Relaxed crystal structures

La2Si2O7 (P21/c), relaxed in r2SCAN+rVV10:
{"group": "P2_1/c", "cell": {"a": 5.403, "b": 8.764, "c": 14.164, "beta": 111.91}, "sites": [["La", "4e", 0.0218, 0.1889, 0.2675], ["La", "4e", 0.3454, 0.1093, 0.5893], ["Si", "4e", 0.2908, 0.7427, 0.0281], ["Si", "4e", 0.4142, 0.5103, 0.679], ["O", "4e", 0.0743, 0.6523, 0.0628], ["O", "4e", 0.2163, 0.7294, 0.9073], ["O", "4e", 0.2461, 0.5839, 0.7417], ["O", "4e", 0.2702, 0.0402, 0.7554], ["O", "4e", 0.347, 0.1691, 0.1751], ["O", "4e", 0.3271, 0.5808, 0.5649], ["O", "4e", 0.4305, 0.145, 0.4213]]}

Sc2Ge2O7 (P21/c), relaxed in r2SCAN+rVV10:
{"group": "P2_1/c", "cell": {"a": 5.145, "b": 8.177, "c": 14.671, "beta": 119.51}, "sites": [["Sc", "4e", -0.015, 0.2215, 0.2499], ["Sc", "4e", 0.3222, 0.0648, 0.6138], ["Ge", "4e", 0.3447, 0.7532, 0.0155], ["Ge", "4e", 0.3598, 0.4734, 0.6582], ["O", "4e", 0.0665, 0.6395, 0.0216], ["O", "4e", 0.3873, 0.7265, 0.9058], ["O", "4e", 0.2335, 0.6039, 0.7219], ["O", "4e", 0.256, -0.0232, 0.7438], ["O", "4e", 0.1939, 0.2119, 0.1581], ["O", "4e", 0.3107, 0.5386, 0.5376], ["O", "4e", 0.3657, 0.1473, 0.378]]}

Sc2Ge2O7 (P-1), no spin, relaxed in r2SCAN+rVV10:
{"group": "P-1", "cell": {"a": 5.165, "b": 8.182, "c": 14.702, "alpha": 88.28, "beta": 119.4, "gamma": 94.65}, "sites": [["Sc", "2i", 0.995, 0.2417, 0.2477], ["Sc", "2i", 0.9785, 0.3134, 0.7491], ["Sc", "2i", 0.3142, 0.0663, 0.6168], ["Sc", "2i", 0.3217, 0.4317, 0.1064], ["Ge", "2i", 0.3486, 0.758, 0.0168], ["Ge", "2i", 0.3602, 0.7514, 0.5168], ["Ge", "2i", 0.3524, 0.4743, 0.6592], ["Ge", "2i", 0.3487, 0.0247, 0.1591], ["O", "2i", 0.0675, 0.6399, 0.0283], ["O", "2i", 0.0868, 0.8676, 0.5127], ["O", "2i", 0.3789, 0.7186, 0.9064], ["O", "2i", 0.4011, 0.7599, 0.4061], ["O", "2i", 0.1919, 0.5757, 0.7201], ["O", "2i", 0.2247, 0.88, 0.2208], ["O", "2i", 0.2748, 0.948, 0.741], ["O", "2i", 0.2654, 0.4971, 0.2421], ["O", "2i", 0.1765, 0.2035, 0.1499], ["O", "2i", 0.2067, 0.2783, 0.667], ["O", "2i", 0.3027, 0.5419, 0.5391], ["O", "2i", 0.3257, 0.9631, 0.0421], ["O", "2i", 0.346, 0.1496, 0.3727], ["O", "2i", 0.369, 0.3535, 0.8837]]}

La2Sn2O7 (P21/c), relaxed in r2SCAN+rVV10:
{"group": "P2_1/c", "cell": {"a": 5.639, "b": 9.009, "c": 14.118, "beta": 115.61}, "sites": [["La", "4e", 0.0472, 0.2694, 0.3076], ["La", "4e", 0.3484, 0.049, 0.613], ["Sn", "4e", 0.2022, 0.7908, -0.0177], ["Sn", "4e", 0.4395, 0.4296, 0.6419], ["O", "4e", 0.0104, 0.6569, 0.0388], ["O", "4e", 0.3499, 0.7521, 0.8763], ["O", "4e", 0.3164, 0.5963, 0.7019], ["O", "4e", 0.1956, -0.0157, 0.7464], ["O", "4e", 0.1649, 0.2094, 0.1512], ["O", "4e", 0.249, 0.4899, 0.4911], ["O", "4e", 0.4705, 0.1762, 0.4196]]}

Y2Ge2O7 (P21/c), relaxed in r2SCAN+rVV10:
{"group": "P2_1/c", "cell": {"a": 5.427, "b": 8.519, "c": 14.634, "beta": 116.83}, "sites": [["Y", "4e", 0.005, 0.2, 0.2614], ["Y", "4e", 0.34, 0.0809, 0.5996], ["Ge", "4e", 0.3257, 0.7582, 0.0147], ["Ge", "4e", 0.3728, 0.4796, 0.669], ["O", "4e", 0.0733, 0.6472, 0.0274], ["O", "4e", 0.3371, 0.7533, 0.8985], ["O", "4e", 0.2103, 0.5851, 0.7292], ["O", "4e", 0.2773, -0.0102, 0.7389], ["O", "4e", 0.2391, 0.2062, 0.1668], ["O", "4e", 0.3233, 0.5453, 0.5492], ["O", "4e", 0.3853, 0.1401, 0.4064]]}

Sc2Si2O7 (P21/c), relaxed in r2SCAN+rVV10:
{"group": "P2_1/c", "cell": {"a": 5.066, "b": 7.995, "c": 14.246, "beta": 118.55}, "sites": [["Sc", "4e", -0.0141, 0.2048, 0.2465], ["Sc", "4e", 0.3258, 0.0771, 0.6074], ["Si", "4e", 0.3542, 0.7491, 0.0225], ["Si", "4e", 0.3672, 0.488, 0.6667], ["O", "4e", 0.0817, 0.6418, 0.0211], ["O", "4e", 0.3717, 0.7366, 0.9121], ["O", "4e", 0.2191, 0.6043, 0.7224], ["O", "4e", 0.274, -0.0131, 0.7428], ["O", "4e", 0.2224, 0.1946, 0.1597], ["O", "4e", 0.3336, 0.5583, 0.5551], ["O", "4e", 0.364, 0.1448, 0.3847]]}

La2Si2O7 (C2/m), relaxed in r2SCAN+rVV10:
{"group": "C2/m", "cell": {"a": 7.267, "b": 9.437, "c": 4.749, "beta": 100.58}, "sites": [["La", "4g", 0, 0.3012, 0], ["Si", "4i", 0.2128, 0, 0.4218], ["O", "2c", 0, 0, 0.5], ["O", "4i", 0.3645, 0, 0.7179], ["O", "8j", 0.2363, 0.1424, 0.237]]}

La2Sn2O7 (C2/m), relaxed in r2SCAN+rVV10:
{"group": "C2/m", "cell": {"a": 7.347, "b": 9.903, "c": 5.442, "beta": 100.73}, "sites": [["La", "4g", 0, 0.3015, 0], ["Sn", "4i", 0.2469, 0, 0.4106], ["O", "2c", 0, 0, 0.5], ["O", "4i", 0.4273, 0, 0.7256], ["O", "8j", 0.2399, 0.1647, 0.2117]]}
